Relaxed crystal structures

HfNiGe (Pnma), relaxed in r2SCAN+rVV10:
{"group": "Pnma", "cell": {"a": 6.463, "b": 3.83, "c": 7.248}, "sites": [["Hf", "4c", 0.0189, 0.25, 0.6898], ["Ni", "4c", 0.1387, 0.25, 0.0621], ["Ge", "4c", 0.7649, 0.25, 0.1154]]}

ZrNiGe (F-43m), relaxed in r2SCAN+rVV10:
{"group": "F-43m", "cell": {"a": 5.84}, "sites": [["Zr", "4a", 0, 0, 0], ["Ge", "4b", 0.5, 0.5, 0.5], ["Ni", "4c", 0.25, 0.25, 0.25]]}

ZrPdGe (F-43m), relaxed in r2SCAN+rVV10:
{"group": "F-43m", "cell": {"a": 6.115}, "sites": [["Zr", "4a", 0, 0, 0], ["Ge", "4b", 0.5, 0.5, 0.5], ["Pd", "4c", 0.25, 0.25, 0.25]]}

Zr4Ni4SnGe3 (P-43m), relaxed in r2SCAN+rVV10:
{"group": "P-43m", "cell": {"a": 5.907}, "sites": [["Zr", "1a", 0, 0, 0], ["Zr", "3c", 0, 0.5, 0.5], ["Sn", "1b", 0.5, 0.5, 0.5], ["Ge", "3d", 0.5, 0, 0], ["Ni", "4e", 0.2455, 0.2455, 0.2455]]}

LiScNiGe (F-43m), relaxed in r2SCAN+rVV10:
{"group": "F-43m", "cell": {"a": 5.994}, "sites": [["Sc", "4a", 0, 0, 0], ["Ge", "4b", 0.5, 0.5, 0.5], ["Ni", "4c", 0.25, 0.25, 0.25], ["Li", "4d", 0.75, 0.75, 0.75]]}

Zr4Ni4Ge3Si (P-43m), relaxed in r2SCAN+rVV10:
{"group": "P-43m", "cell": {"a": 5.825}, "sites": [["Zr", "1a", 0, 0, 0], ["Zr", "3c", 0, 0.5, 0.5], ["Si", "1b", 0.5, 0.5, 0.5], ["Ge", "3d", 0.5, 0, 0], ["Ni", "4e", 0.253, 0.253, 0.253]]}

ZrNiGe (F-43m), relaxed in rev-vdW-DF2:
{"group": "F-43m", "cell": {"a": 5.862}, "sites": [["Zr", "4a", 0, 0, 0], ["Ge", "4b", 0.5, 0.5, 0.5], ["Ni", "4c", 0.25, 0.25, 0.25]]}

ZrNiGe (Pnma), relaxed in r2SCAN+rVV10:
{"group": "Pnma", "cell": {"a": 6.538, "b": 3.867, "c": 7.309}, "sites": [["Zr", "4c", 0.0166, 0.25, 0.6911], ["Ni", "4c", 0.1398, 0.25, 0.0626], ["Ge", "4c", 0.7678, 0.25, 0.1128]]}

ZrNiGe (P-62m), relaxed in r2SCAN+rVV10:
{"group": "P-62m", "cell": {"a": 6.473, "c": 3.828}, "sites": [["Zr", "3g", 0.5824, 0, 0.5], ["Ni", "3f", 0.2471, 0, 0], ["Ge", "2c", "1/3", "2/3", 0], ["Ge", "1b", 0, 0, 0.5]]}
